Relaxed structures: P-6m2 LiPd(0001) on R-3m La2GeI2(0001)

19 cells of LiPd(0001) on 7 of La2GeI2(0001), with [17-80] along [41-50]; the film is strained by −1.6% and −1.6% in the plane and +0.7% along its normal. The learned potential PET-MAD placed the film on the substrate, for up to three pairs of terminations. DFT then relaxed up to 6 Å on each side of the interface, with the rest of the substrate held and the rest of the film rigid, and the same atoms of each slab alone.

The interface (21 Ge, 42 I, 42 La, 57 Li and 57 Pd atoms), relaxed in r2SCAN+rVV10:
219
Lattice="-2.2386 11.6319 0 -8.9543 -7.7546 0 0 0 56" pbc="T T F"
I -6.717 -3.871 7.149
I -8.955 0.007 7.149
I -4.478 0.007 7.149
I -0.001 0.007 7.149
I -6.717 3.884 7.149
I -2.24 3.884 7.149
I -4.478 7.761 7.149
La -8.956 -2.584 9.224
La -4.479 -2.584 9.224
La -6.717 1.294 9.224
La -2.24 1.294 9.224
La -8.956 5.171 9.224
La -4.479 5.171 9.224
La -2.24 9.048 9.224
Ge -8.956 -5.167 10.894
Ge -6.717 -1.289 10.894
Ge -2.24 -1.289 10.894
Ge -8.956 2.588 10.894
Ge -4.479 2.588 10.894
Ge -6.717 6.465 10.894
Ge -2.24 6.465 10.894
La -6.716 -3.877 12.583
La -8.954 0 12.583
La -4.477 0 12.583
La 0 0 12.583
La -6.716 3.877 12.583
La -2.239 3.877 12.583
La -4.477 7.755 12.583
I -8.954 -2.585 14.645
I -4.477 -2.585 14.645
I -6.716 1.292 14.645
I -2.239 1.292 14.645
I -8.954 5.17 14.645
I -4.477 5.17 14.645
I -2.239 9.047 14.645
I -8.954 -5.17 17.985
I -6.716 -1.292 17.985
I -2.239 -1.292 17.985
I -8.954 2.585 17.985
I -4.477 2.585 17.985
I -6.716 6.462 17.985
I -2.239 6.462 17.985
La -6.716 -3.877 20.047
La -8.954 0 20.047
La -4.477 0 20.047
La 0 0 20.047
La -6.716 3.877 20.047
La -2.239 3.877 20.047
La -4.477 7.755 20.047
Ge -8.954 -2.585 21.723
Ge -4.477 -2.585 21.723
Ge -6.716 1.292 21.723
Ge -2.239 1.292 21.723
Ge -8.954 5.17 21.723
Ge -4.477 5.17 21.723
Ge -2.239 9.047 21.723
La -8.954 -5.17 23.398
La -6.716 -1.292 23.398
La -2.239 -1.292 23.398
La -8.954 2.585 23.398
La -4.477 2.585 23.398
La -6.716 6.462 23.398
La -2.239 6.462 23.398
I -6.716 -3.877 25.46
I -8.954 0 25.46
I -4.477 0 25.46
I 0 0 25.46
I -6.716 3.877 25.46
I -2.239 3.877 25.46
I -4.477 7.755 25.46
I -8.954 -2.585 28.8
I -4.477 -2.585 28.8
I -6.716 1.292 28.8
I -2.239 1.292 28.8
I -8.954 5.17 28.8
I -4.477 5.17 28.8
I -2.239 9.047 28.8
La -8.954 -5.17 30.862
La -6.716 -1.292 30.862
La -2.239 -1.292 30.862
La -8.954 2.585 30.862
La -4.477 2.585 30.862
La -6.716 6.462 30.862
La -2.239 6.462 30.862
Ge -6.719 -3.875 32.573
Ge -8.962 0.002 32.553
Ge -4.474 -0.007 32.555
Ge -0.003 0.001 32.557
Ge -6.733 3.878 32.556
Ge -2.241 3.89 32.555
Ge -4.479 7.755 32.558
La -8.957 -2.567 34.098
La -4.462 -2.586 34.102
La -6.712 1.285 34.078
La -2.237 1.308 34.082
La -8.966 5.167 34.104
La -4.49 5.165 34.085
La -2.238 9.051 34.087
I -4.5 2.561 36.288
I -8.997 -5.082 36.37
I -6.644 -1.307 36.365
I -2.168 -1.22 36.359
I -8.932 2.514 36.368
I -6.755 6.41 36.378
I -2.326 6.478 36.368
Li -2.421 0.795 38.736
Li -7.013 1.906 38.734
Li -6.124 -5.298 38.792
Li -8.19 -3.476 38.763
Li -5.597 -2.59 38.779
Li -5.044 0.03 38.771
Li -9.565 1.084 38.787
Li -1.768 3.44 38.784
Li -9.015 3.681 38.842
Li -6.367 4.57 38.779
Li -3.752 5.334 38.753
Li -1.223 6.166 38.849
Li -3.201 7.948 38.769
Li -2.674 10.623 38.77
Li -8.737 -6.081 38.871
Li -2.972 -1.826 38.864
Li -7.578 -0.821 38.866
Li -4.397 2.68 38.908
Li -5.846 7.173 38.855
Pd -6.625 -3.792 40.693
Pd -4.039 -2.973 40.747
Pd -8.626 -1.964 40.742
Pd -3.453 -0.314 40.721
Pd -0.858 0.488 40.71
Pd -8.036 0.708 40.712
Pd -5.46 1.51 40.736
Pd -2.839 2.32 40.734
Pd -10.052 2.538 40.746
Pd -7.436 3.358 40.709
Pd -4.852 4.183 40.74
Pd -2.263 4.97 40.722
Pd -9.442 5.189 40.746
Pd -4.262 6.818 40.713
Pd -1.667 7.645 40.738
Pd -3.672 9.463 40.74
Pd -9.213 -4.604 40.776
Pd -6.028 -1.138 40.769
Pd -6.86 6.001 40.779
Li -6.995 1.86 42.85
Li -4.398 2.674 42.848
Li -8.759 -6.107 42.856
Li -6.17 -5.279 42.856
Li -8.166 -3.445 42.858
Li -5.582 -2.636 42.856
Li -2.984 -1.811 42.851
Li -7.585 -0.791 42.853
Li -4.987 0.025 42.857
Li -2.395 0.835 42.852
Li -9.58 1.044 42.852
Li -1.811 3.49 42.857
Li -8.989 3.692 42.852
Li -6.401 4.508 42.859
Li -3.808 5.331 42.852
Li -1.223 6.143 42.851
Li -5.809 7.167 42.858
Li -3.222 7.976 42.851
Li -2.635 10.635 42.852
Pd -9.225 -4.609 44.888
Pd -6.633 -3.793 44.888
Pd -4.041 -2.977 44.888
Pd -8.636 -1.957 44.888
Pd -6.044 -1.14 44.888
Pd -3.452 -0.324 44.888
Pd -0.86 0.492 44.888
Pd -8.047 0.696 44.888
Pd -5.455 1.513 44.888
Pd -2.863 2.329 44.888
Pd -10.05 2.533 44.888
Pd -7.458 3.349 44.888
Pd -4.866 4.166 44.888
Pd -2.274 4.982 44.888
Pd -9.461 5.186 44.888
Pd -6.869 6.002 44.888
Pd -4.277 6.819 44.888
Pd -1.685 7.635 44.888
Pd -3.688 9.471 44.888
Li -8.76 -6.115 46.986
Li -6.168 -5.299 46.986
Li -8.171 -3.462 46.986
Li -5.579 -2.646 46.986
Li -2.987 -1.83 46.986
Li -7.582 -0.809 46.986
Li -4.99 0.007 46.986
Li -2.398 0.823 46.986
Li -9.585 1.027 46.986
Li -6.992 1.844 46.986
Li -4.401 2.66 46.986
Li -1.808 3.476 46.986
Li -8.995 3.68 46.986
Li -6.403 4.496 46.986
Li -3.811 5.313 46.986
Li -1.219 6.129 46.986
Li -5.814 7.149 46.986
Li -3.222 7.966 46.986
Li -2.633 10.618 46.986
Pd -9.229 -4.614 48.977
Pd -6.637 -3.798 48.977
Pd -4.045 -2.982 48.977
Pd -8.64 -1.962 48.977
Pd -6.048 -1.145 48.977
Pd -3.456 -0.329 48.977
Pd -0.864 0.487 48.977
Pd -8.051 0.691 48.977
Pd -5.459 1.508 48.977
Pd -2.867 2.324 48.977
Pd -10.054 2.528 48.977
Pd -7.462 3.344 48.977
Pd -4.87 4.16 48.977
Pd -2.278 4.977 48.977
Pd -9.465 5.181 48.977
Pd -6.873 5.997 48.977
Pd -4.281 6.813 48.977
Pd -1.689 7.63 48.977
Pd -3.692 9.466 48.977

The strained slab of P-6m2 LiPd(0001) alone (57 Li and 57 Pd atoms), relaxed in r2SCAN+rVV10:
114
Lattice="-2.2386 11.6319 0 -8.9543 -7.7546 0 0 0 24" pbc="T T F"
Li -8.768 -6.091 6.862
Li -6.176 -5.275 6.861
Li -8.179 -3.438 6.861
Li -5.587 -2.622 6.862
Li -2.995 -1.806 6.862
Li -7.59 -0.785 6.862
Li -4.998 0.031 6.861
Li -2.406 0.847 6.861
Li -9.593 1.051 6.862
Li -7.001 1.868 6.861
Li -4.409 2.684 6.861
Li -1.817 3.5 6.861
Li -9.004 3.704 6.861
Li -6.412 4.521 6.861
Li -3.82 5.337 6.862
Li -1.228 6.153 6.862
Li -5.823 7.174 6.861
Li -3.231 7.99 6.861
Li -2.641 10.643 6.861
Pd -9.214 -4.604 8.824
Pd -6.622 -3.788 8.823
Pd -4.03 -2.972 8.824
Pd -8.624 -1.952 8.823
Pd -6.032 -1.135 8.824
Pd -3.441 -0.319 8.823
Pd -0.849 0.497 8.823
Pd -8.035 0.701 8.824
Pd -5.443 1.518 8.823
Pd -2.851 2.334 8.823
Pd -10.038 2.538 8.823
Pd -7.446 3.354 8.823
Pd -4.854 4.17 8.823
Pd -2.262 4.987 8.823
Pd -9.449 5.191 8.824
Pd -6.857 6.007 8.823
Pd -4.265 6.823 8.823
Pd -1.673 7.64 8.824
Pd -3.676 9.476 8.823
Li -8.768 -6.092 10.924
Li -6.176 -5.276 10.924
Li -8.179 -3.439 10.924
Li -5.587 -2.623 10.924
Li -2.995 -1.806 10.924
Li -7.59 -0.786 10.924
Li -4.998 0.03 10.924
Li -2.406 0.847 10.924
Li -9.593 1.05 10.924
Li -7.001 1.867 10.924
Li -4.409 2.683 10.924
Li -1.817 3.499 10.924
Li -9.004 3.703 10.924
Li -6.412 4.52 10.924
Li -3.82 5.336 10.924
Li -1.228 6.152 10.924
Li -5.823 7.173 10.924
Li -3.231 7.989 10.924
Li -2.642 10.642 10.924
Pd -9.23 -4.6 12.972
Pd -6.638 -3.784 12.972
Pd -4.046 -2.968 12.972
Pd -8.641 -1.947 12.972
Pd -6.049 -1.131 12.972
Pd -3.457 -0.315 12.972
Pd -0.865 0.502 12.972
Pd -8.052 0.706 12.972
Pd -5.46 1.522 12.972
Pd -2.868 2.338 12.972
Pd -10.055 2.542 12.972
Pd -7.463 3.359 12.972
Pd -4.871 4.175 12.972
Pd -2.279 4.991 12.972
Pd -9.466 5.195 12.972
Pd -6.874 6.011 12.972
Pd -4.282 6.828 12.972
Pd -1.689 7.644 12.972
Pd -3.692 9.481 12.972
Li -8.764 -6.106 15.071
Li -6.173 -5.29 15.071
Li -8.175 -3.453 15.071
Li -5.583 -2.637 15.071
Li -2.991 -1.821 15.071
Li -7.586 -0.8 15.071
Li -4.994 0.016 15.071
Li -2.402 0.832 15.071
Li -9.589 1.036 15.071
Li -6.997 1.853 15.071
Li -4.405 2.669 15.071
Li -1.813 3.485 15.071
Li -9 3.689 15.071
Li -6.408 4.506 15.071
Li -3.816 5.322 15.071
Li -1.224 6.138 15.071
Li -5.819 7.159 15.071
Li -3.227 7.975 15.071
Li -2.638 10.628 15.071
Pd -9.234 -4.605 17.062
Pd -6.642 -3.789 17.062
Pd -4.05 -2.973 17.062
Pd -8.645 -1.952 17.062
Pd -6.053 -1.136 17.062
Pd -3.461 -0.32 17.062
Pd -0.869 0.497 17.062
Pd -8.056 0.701 17.062
Pd -5.464 1.517 17.062
Pd -2.872 2.333 17.062
Pd -10.059 2.537 17.062
Pd -7.467 3.353 17.062
Pd -4.875 4.17 17.062
Pd -2.283 4.986 17.062
Pd -9.47 5.19 17.062
Pd -6.878 6.006 17.062
Pd -4.286 6.823 17.062
Pd -1.693 7.639 17.062
Pd -3.696 9.476 17.062

The interface (21 Ge, 42 I, 42 La, 57 Li and 57 Pd atoms), relaxed in r2SCAN+rVV10:
219
Lattice="-2.2386 11.6319 0 -8.9543 -7.7546 0 0 0 56" pbc="T T F"
I -6.717 -3.871 6.993
I -8.955 0.007 6.993
I -4.478 0.007 6.993
I -0.001 0.007 6.993
I -6.717 3.884 6.993
I -2.24 3.884 6.993
I -4.478 7.761 6.993
La -8.956 -2.584 9.068
La -4.479 -2.584 9.068
La -6.717 1.294 9.068
La -2.24 1.294 9.068
La -8.956 5.171 9.068
La -4.479 5.171 9.068
La -2.24 9.048 9.068
Ge -8.956 -5.167 10.739
Ge -6.717 -1.289 10.739
Ge -2.24 -1.289 10.739
Ge -8.956 2.588 10.739
Ge -4.479 2.588 10.739
Ge -6.717 6.465 10.739
Ge -2.24 6.465 10.739
La -6.716 -3.877 12.428
La -8.954 0 12.428
La -4.477 0 12.428
La 0 0 12.428
La -6.716 3.877 12.428
La -2.239 3.877 12.428
La -4.477 7.755 12.428
I -8.954 -2.585 14.489
I -4.477 -2.585 14.489
I -6.716 1.292 14.489
I -2.239 1.292 14.489
I -8.954 5.17 14.489
I -4.477 5.17 14.489
I -2.239 9.047 14.489
I -8.954 -5.17 17.83
I -6.716 -1.292 17.83
I -2.239 -1.292 17.83
I -8.954 2.585 17.83
I -4.477 2.585 17.83
I -6.716 6.462 17.83
I -2.239 6.462 17.83
La -6.716 -3.877 19.892
La -8.954 0 19.892
La -4.477 0 19.892
La 0 0 19.892
La -6.716 3.877 19.892
La -2.239 3.877 19.892
La -4.477 7.755 19.892
Ge -8.954 -2.585 21.567
Ge -4.477 -2.585 21.567
Ge -6.716 1.292 21.567
Ge -2.239 1.292 21.567
Ge -8.954 5.17 21.567
Ge -4.477 5.17 21.567
Ge -2.239 9.047 21.567
La -8.954 -5.17 23.243
La -6.716 -1.292 23.243
La -2.239 -1.292 23.243
La -8.954 2.585 23.243
La -4.477 2.585 23.243
La -6.716 6.462 23.243
La -2.239 6.462 23.243
I -6.716 -3.877 25.305
I -8.954 0 25.305
I -4.477 0 25.305
I 0 0 25.305
I -6.716 3.877 25.305
I -2.239 3.877 25.305
I -4.477 7.755 25.305
I -8.954 -2.585 28.645
I -4.477 -2.585 28.645
I -6.716 1.292 28.645
I -2.239 1.292 28.645
I -8.954 5.17 28.645
I -4.477 5.17 28.645
I -2.239 9.047 28.645
La -8.954 -5.17 30.707
La -6.716 -1.292 30.707
La -2.239 -1.292 30.707
La -8.954 2.585 30.707
La -4.477 2.585 30.707
La -6.716 6.462 30.707
La -2.239 6.462 30.707
Ge -6.716 -3.877 32.371
Ge -8.955 -0.002 32.374
Ge -4.476 0.001 32.371
Ge -6.716 3.876 32.373
Ge -2.237 3.875 32.374
Ge -4.476 7.754 32.37
Ge -2.238 11.63 32.373
La -8.952 -2.585 34.033
La -4.471 -2.581 34.021
La -6.717 1.29 34.033
La -2.236 1.292 34.035
La -8.954 5.171 34.033
La -4.476 5.17 34.032
La -2.24 9.044 34.036
I -8.953 -5.173 36.075
I -6.711 -1.295 36.076
I -2.24 -1.295 36.078
I -8.956 2.584 36.061
I -4.478 2.58 36.058
I -6.713 6.468 36.056
I -2.24 6.457 36.073
Pd -8.559 -3.991 38.95
Pd -3.381 -2.359 38.947
Pd -7.972 -1.337 38.95
Pd -1.61 5.599 38.949
Pd -3.023 10.088 38.95
Pd -9.15 -6.646 38.954
Pd -5.971 -3.179 38.985
Pd -5.378 -0.523 38.954
Pd -2.786 0.297 38.953
Pd -9.975 0.501 38.959
Pd -7.38 1.313 38.956
Pd -4.791 2.133 38.953
Pd -2.199 2.946 38.958
Pd -9.382 3.151 38.951
Pd -6.793 3.967 38.969
Pd -4.202 4.786 38.959
Pd -8.796 5.803 38.96
Pd -6.207 6.619 38.956
Pd -3.613 7.438 38.956
Li -8.088 -5.491 40.964
Li -5.496 -4.671 40.975
Li -7.506 -2.834 40.97
Li -4.902 -2.021 40.971
Li -2.317 -1.202 40.959
Li -9.499 -1 40.966
Li -6.907 -0.18 40.963
Li -4.319 0.633 40.965
Li -1.729 1.449 40.968
Li -8.914 1.652 40.967
Li -6.323 2.469 40.972
Li -3.725 3.288 40.97
Li -10.916 3.491 40.965
Li -1.132 4.107 40.966
Li -8.325 4.312 40.971
Li -5.728 5.122 40.972
Li -3.142 5.94 40.966
Li -5.141 7.779 40.966
Li -2.549 8.596 40.966
Pd -9.145 -6.652 43.095
Pd -8.556 -4 43.096
Pd -5.964 -3.182 43.097
Pd -3.37 -2.366 43.095
Pd -7.966 -1.346 43.096
Pd -5.375 -0.53 43.096
Pd -2.782 0.285 43.095
Pd -9.97 0.49 43.096
Pd -7.378 1.306 43.096
Pd -4.785 2.123 43.096
Pd -2.193 2.939 43.096
Pd -9.38 3.142 43.096
Pd -6.788 3.959 43.098
Pd -4.196 4.776 43.097
Pd -1.604 5.593 43.095
Pd -8.791 5.796 43.098
Pd -6.199 6.613 43.097
Pd -3.606 7.429 43.095
Pd -3.019 10.082 43.094
Li -8.095 -5.489 45.147
Li -5.502 -4.673 45.147
Li -7.505 -2.836 45.147
Li -4.913 -2.02 45.147
Li -2.321 -1.204 45.147
Li -9.508 -1 45.147
Li -6.916 -0.183 45.147
Li -4.324 0.633 45.147
Li -1.732 1.449 45.147
Li -8.919 1.653 45.147
Li -6.327 2.47 45.147
Li -3.735 3.286 45.147
Li -10.922 3.49 45.147
Li -1.143 4.102 45.147
Li -8.33 4.306 45.147
Li -5.738 5.122 45.147
Li -3.146 5.939 45.147
Li -5.149 7.775 45.147
Li -2.557 8.592 45.147
Pd -9.159 -6.652 47.212
Pd -8.57 -3.999 47.212
Pd -5.978 -3.183 47.212
Pd -3.386 -2.367 47.212
Pd -7.981 -1.347 47.212
Pd -5.389 -0.53 47.212
Pd -2.797 0.286 47.212
Pd -9.984 0.49 47.212
Pd -7.392 1.306 47.212
Pd -4.8 2.123 47.212
Pd -2.207 2.939 47.212
Pd -9.395 3.143 47.212
Pd -6.803 3.959 47.212
Pd -4.21 4.776 47.212
Pd -1.618 5.592 47.212
Pd -8.805 5.796 47.212
Pd -6.213 6.612 47.212
Pd -3.621 7.428 47.212
Pd -3.032 10.081 47.212
Li -8.099 -5.494 49.144
Li -5.507 -4.678 49.144
Li -7.51 -2.842 49.144
Li -4.918 -2.025 49.144
Li -2.326 -1.209 49.144
Li -9.513 -1.005 49.144
Li -6.921 -0.189 49.144
Li -4.329 0.628 49.144
Li -1.737 1.444 49.144
Li -8.924 1.648 49.144
Li -6.332 2.464 49.144
Li -3.74 3.281 49.144
Li -10.927 3.485 49.144
Li -1.148 4.097 49.144
Li -8.335 4.301 49.144
Li -5.743 5.117 49.144
Li -3.151 5.934 49.144
Li -5.154 7.77 49.144
Li -2.561 8.586 49.144

The strained slab of P-6m2 LiPd(0001) alone (57 Li and 57 Pd atoms), relaxed in r2SCAN+rVV10:
114
Lattice="-2.2386 11.6319 0 -8.9543 -7.7546 0 0 0 24" pbc="T T F"
Pd -9.144 -6.641 6.938
Pd -8.555 -3.989 6.937
Pd -5.963 -3.172 6.935
Pd -3.37 -2.356 6.939
Pd -7.965 -1.336 6.938
Pd -5.373 -0.52 6.938
Pd -2.781 0.297 6.939
Pd -9.969 0.501 6.936
Pd -7.376 1.317 6.94
Pd -4.785 2.133 6.938
Pd -2.193 2.951 6.937
Pd -9.378 3.153 6.936
Pd -6.787 3.97 6.936
Pd -4.196 4.786 6.938
Pd -1.603 5.604 6.936
Pd -8.79 5.807 6.935
Pd -6.198 6.623 6.937
Pd -3.607 7.44 6.935
Pd -3.016 10.093 6.938
Li -8.085 -5.493 8.934
Li -5.494 -4.673 8.934
Li -7.498 -2.837 8.934
Li -4.904 -2.024 8.933
Li -2.317 -1.203 8.933
Li -9.501 -0.998 8.934
Li -6.905 -0.187 8.934
Li -4.318 0.635 8.935
Li -1.724 1.448 8.934
Li -8.908 1.653 8.934
Li -6.321 2.471 8.936
Li -3.726 3.287 8.934
Li -10.915 3.486 8.934
Li -1.132 4.101 8.933
Li -8.324 4.308 8.933
Li -5.731 5.121 8.935
Li -3.136 5.937 8.931
Li -5.136 7.774 8.934
Li -2.548 8.591 8.932
Pd -9.149 -6.643 11.038
Pd -8.561 -3.99 11.038
Pd -5.97 -3.173 11.038
Pd -3.377 -2.358 11.038
Pd -7.972 -1.336 11.038
Pd -5.378 -0.521 11.038
Pd -2.786 0.295 11.038
Pd -9.974 0.501 11.038
Pd -7.382 1.316 11.038
Pd -4.79 2.132 11.038
Pd -2.199 2.948 11.038
Pd -9.384 3.153 11.038
Pd -6.792 3.97 11.039
Pd -4.2 4.786 11.038
Pd -1.609 5.601 11.037
Pd -8.796 5.806 11.039
Pd -6.204 6.623 11.038
Pd -3.611 7.437 11.037
Pd -3.023 10.09 11.037
Li -8.09 -5.486 13.068
Li -5.498 -4.669 13.068
Li -7.501 -2.833 13.068
Li -4.909 -2.016 13.068
Li -2.316 -1.2 13.068
Li -9.503 -0.996 13.068
Li -6.912 -0.18 13.068
Li -4.319 0.637 13.068
Li -1.727 1.453 13.068
Li -8.914 1.657 13.068
Li -6.322 2.473 13.068
Li -3.73 3.289 13.068
Li -10.917 3.493 13.068
Li -1.138 4.106 13.068
Li -8.325 4.31 13.068
Li -5.733 5.126 13.068
Li -3.141 5.942 13.068
Li -5.144 7.779 13.068
Li -2.552 8.595 13.068
Pd -9.154 -6.649 15.133
Pd -8.565 -3.996 15.133
Pd -5.973 -3.179 15.133
Pd -3.381 -2.363 15.133
Pd -7.976 -1.343 15.133
Pd -5.384 -0.527 15.133
Pd -2.792 0.29 15.133
Pd -9.979 0.494 15.133
Pd -7.387 1.31 15.133
Pd -4.795 2.126 15.133
Pd -2.203 2.942 15.133
Pd -9.39 3.147 15.133
Pd -6.798 3.963 15.133
Pd -4.206 4.779 15.133
Pd -1.613 5.595 15.133
Pd -8.8 5.8 15.133
Pd -6.208 6.616 15.133
Pd -3.616 7.432 15.133
Pd -3.027 10.085 15.133
Li -8.094 -5.491 17.065
Li -5.502 -4.675 17.065
Li -7.505 -2.838 17.065
Li -4.913 -2.022 17.065
Li -2.321 -1.205 17.065
Li -9.508 -1.001 17.065
Li -6.916 -0.185 17.065
Li -4.324 0.631 17.065
Li -1.732 1.448 17.065
Li -8.919 1.652 17.065
Li -6.327 2.468 17.065
Li -3.735 3.284 17.065
Li -10.922 3.488 17.065
Li -1.143 4.1 17.065
Li -8.33 4.305 17.065
Li -5.738 5.121 17.065
Li -3.146 5.937 17.065
Li -5.149 7.774 17.065
Li -2.557 8.59 17.065
